Relaxed crystal structures

CaV2O6 (C2/m), relaxed in r2SCAN+rVV10:
{"group": "C2/m", "cell": {"a": 9.284, "b": 3.574, "c": 7.075, "beta": 112.34}, "sites": [["Ca", "2a", 0, 0, 0], ["V", "4i", 0.1847, 0, 0.6354], ["O", "4i", 0.0253, 0, 0.6895], ["O", "4i", 0.3296, 0, 0.8656], ["O", "4i", 0.3048, 0, 0.4364]]}

GeVO4 (I41md), relaxed in r2SCAN+rVV10:
{"group": "I4_1md", "cell": {"a": 6.217, "c": 5.892}, "sites": [["V", "4a", 0, 0, 0], ["Ge", "4a", 0, 0, 0.4969], ["O", "8b", 0, 0.3002, -0.0148], ["O", "8b", 0, 0.3055, 0.5013]]}

Li5V3O8 (F222), relaxed in r2SCAN+rVV10:
{"group": "F222", "cell": {"a": 5.757, "b": 8.049, "c": 11.449}, "sites": [["V", "4a", 0, 0, 0], ["V", "8h", 0.25, 0.25, 0.1251], ["Li", "4b", 0, 0, 0.5], ["Li", "8g", 0, 0, 0.255], ["Li", "8h", 0.25, 0.25, 0.6355], ["O", "8f", 0, 0.2461, 0], ["O", "8j", 0.0194, 0.25, 0.25], ["O", "16k", 0.2408, 0.014, 0.1198]]}

Na5V3O8 (P1), relaxed in r2SCAN+rVV10:
{"group": "P1", "cell": {"a": 5.369, "b": 5.416, "c": 6.804, "alpha": 104.86, "beta": 104.71, "gamma": 109.26}, "sites": [["Na", "1a", 0, 0, 0], ["Na", "1a", 0.1144, 0.6405, 0.2594], ["Na", "1a", 0.2386, 0.2538, 0.486], ["Na", "1a", 0.3584, 0.8813, 0.736], ["Na", "1a", 0.7487, 0.7632, 0.5173], ["V", "1a", 0.4878, 0.5115, 0.0138], ["V", "1a", 0.6274, 0.1237, 0.2401], ["V", "1a", 0.8563, 0.3659, 0.7306], ["O", "1a", 0.1133, 0.2069, 0.7769], ["O", "1a", 0.2834, 0.738, 0.0036], ["O", "1a", 0.4152, 0.3722, 0.2198], ["O", "1a", 0.539, 0.0543, 0.4984], ["O", "1a", 0.6487, 0.5752, 0.7856], ["O", "1a", 0.7211, 0.2628, 0.0068], ["O", "1a", 0.8091, 0.8755, 0.228], ["O", "1a", 0.9513, 0.4665, 0.5063]]}

V2O5 (Ima2), relaxed in r2SCAN+rVV10:
{"group": "Ima2", "cell": {"a": 3.431, "b": 15.659, "c": 7.009}, "sites": [["V", "4b", 0.25, 0.0798, 0.038], ["V", "4b", 0.25, 0.2668, 0.2314], ["O", "4b", 0.25, 0.9482, -0.033], ["O", "4b", 0.25, 0.1933, -0.0012], ["O", "4b", 0.25, 0.076, 0.2608], ["O", "4b", 0.25, 0.3583, 0.1405], ["O", "4b", 0.25, 0.7658, 0.2686]]}

LiVO3 (C2/c), relaxed in r2SCAN+rVV10:
{"group": "C2/c", "cell": {"a": 5.524, "b": 8.43, "c": 9.035, "beta": 108.91}, "sites": [["V", "8f", 0.1326, 0.1022, 0.4207], ["Li", "4e", 0, 0.4744, 0.25], ["Li", "4e", 0, 0.7705, 0.25], ["O", "8f", 0.2277, 0.1213, 0.2545], ["O", "8f", 0.0958, 0.3498, 0.4314], ["O", "8f", 0.0924, 0.9017, 0.436]]}

LiVO3 (C2/c), relaxed in r2SCAN+rVV10:
{"group": "C2/c", "cell": {"a": 5.879, "b": 7.734, "c": 9.102, "beta": 106.54}, "sites": [["V", "8f", 0.1258, 0.1058, 0.4139], ["Li", "8f", 0.0905, 0.6354, 0.3978], ["O", "8f", 0.2137, 0.1236, 0.2505], ["O", "8f", 0.107, 0.3646, 0.4468], ["O", "8f", 0.0898, 0.8869, 0.4411]]}

CaV2O6 (C2/c), relaxed in r2SCAN+rVV10:
{"group": "C2/c", "cell": {"a": 6.971, "b": 7.075, "c": 9.273, "beta": 111.77}, "sites": [["V", "8f", 0.1221, 0.0934, 0.4229], ["Ca", "4e", 0, 0.6277, 0.25], ["O", "8f", 0.1778, 0.1038, 0.2588], ["O", "8f", 0.1354, 0.3834, 0.4345], ["O", "8f", 0.0588, 0.8617, 0.4471]]}

PbV2O6 (C2/c), relaxed in r2SCAN+rVV10:
{"group": "C2/c", "cell": {"a": 7.061, "b": 7.166, "c": 9.708, "beta": 116.19}, "sites": [["V", "8f", 0.1253, 0.0857, 0.4298], ["Pb", "4e", 0, 0.6419, 0.25], ["O", "8f", 0.1828, 0.057, 0.278], ["O", "8f", 0.1288, 0.3695, 0.4199], ["O", "8f", 0.0821, 0.8619, 0.4823]]}

HgV2O6 (C2/c), relaxed in r2SCAN+rVV10:
{"group": "C2/c", "cell": {"a": 6.421, "b": 7.651, "c": 9.365, "beta": 110.55}, "sites": [["V", "8f", 0.1224, 0.0981, 0.4282], ["Hg", "4e", 0, 0.6319, 0.25], ["O", "8f", 0.1856, 0.1161, 0.2567], ["O", "8f", 0.1227, 0.3695, 0.4405], ["O", "8f", 0.0728, 0.8786, 0.4507]]}

LiVO3 (R3), relaxed in r2SCAN+rVV10:
{"group": "R3", "cell": {"a": 10.006, "c": 7.28}, "sites": [["Li", "3a", 0, 0, 0], ["Li", "9b", 0.0496, 0.4528, 0.3069], ["V", "3a", 0, 0, 0.3807], ["V", "9b", 0.0165, 0.5748, 0.684], ["O", "9b", 0.0188, 0.8514, 0.1916], ["O", "9b", 0.0601, 0.2552, 0.9025], ["O", "9b", 0.0744, 0.7297, 0.5457], ["O", "9b", 0.1755, 0.0562, 0.4806]]}

LiVO3 (C2/c), relaxed in r2SCAN+rVV10:
{"group": "C2/c", "cell": {"a": 5.672, "b": 8.389, "c": 8.919, "beta": 109.89}, "sites": [["V", "8f", 0.1353, 0.102, 0.4231], ["Li", "8f", 0.2466, 0.3544, 0.2324], ["O", "8f", 0.2208, 0.1169, 0.2571], ["O", "8f", 0.0976, 0.3487, 0.4207], ["O", "8f", 0.083, 0.8995, 0.4294]]}

AgVO3 (C2/c), relaxed in r2SCAN+rVV10:
{"group": "C2/c", "cell": {"a": 7.237, "b": 8.588, "c": 9.94, "beta": 108.03}, "sites": [["V", "8f", 0.1296, 0.1521, 0.391], ["Ag", "8f", 0.1263, 0.6793, 0.3816], ["O", "8f", 0.1343, 0.1744, 0.205], ["O", "8f", 0.1167, 0.264, 0.5456], ["O", "8f", 0.1657, 0.9698, 0.4308]]}

NaVO3 (C2/c), relaxed in r2SCAN+rVV10:
{"group": "C2/c", "cell": {"a": 6.407, "b": 8.04, "c": 9.392, "beta": 108.36}, "sites": [["V", "8f", 0.1216, 0.1086, 0.4143], ["Na", "8f", 0.0792, 0.6329, 0.3899], ["O", "8f", 0.1924, 0.1253, 0.2534], ["O", "8f", 0.1218, 0.3598, 0.4506], ["O", "8f", 0.0828, 0.8998, 0.4405]]}

VBO3 (R-3c), relaxed in r2SCAN+rVV10:
{"group": "R-3c", "cell": {"a": 4.614, "c": 14.446}, "sites": [["V", "6b", 0, 0, 0], ["B", "6a", 0, 0, 0.25], ["O", "18e", 0.2986, 0, 0.25]]}

V2TeO6 (C2/c), relaxed in r2SCAN+rVV10:
{"group": "C2/c", "cell": {"a": 6.775, "b": 6.91, "c": 10.149, "beta": 117.23}, "sites": [["V", "8f", 0.0842, 0.0741, 0.4094], ["Te", "4e", 0, 0.5581, 0.25], ["O", "8f", 0.1958, 0.0497, 0.2685], ["O", "8f", 0.1161, 0.3723, 0.4046], ["O", "8f", 0.0788, 0.8526, 0.4781]]}
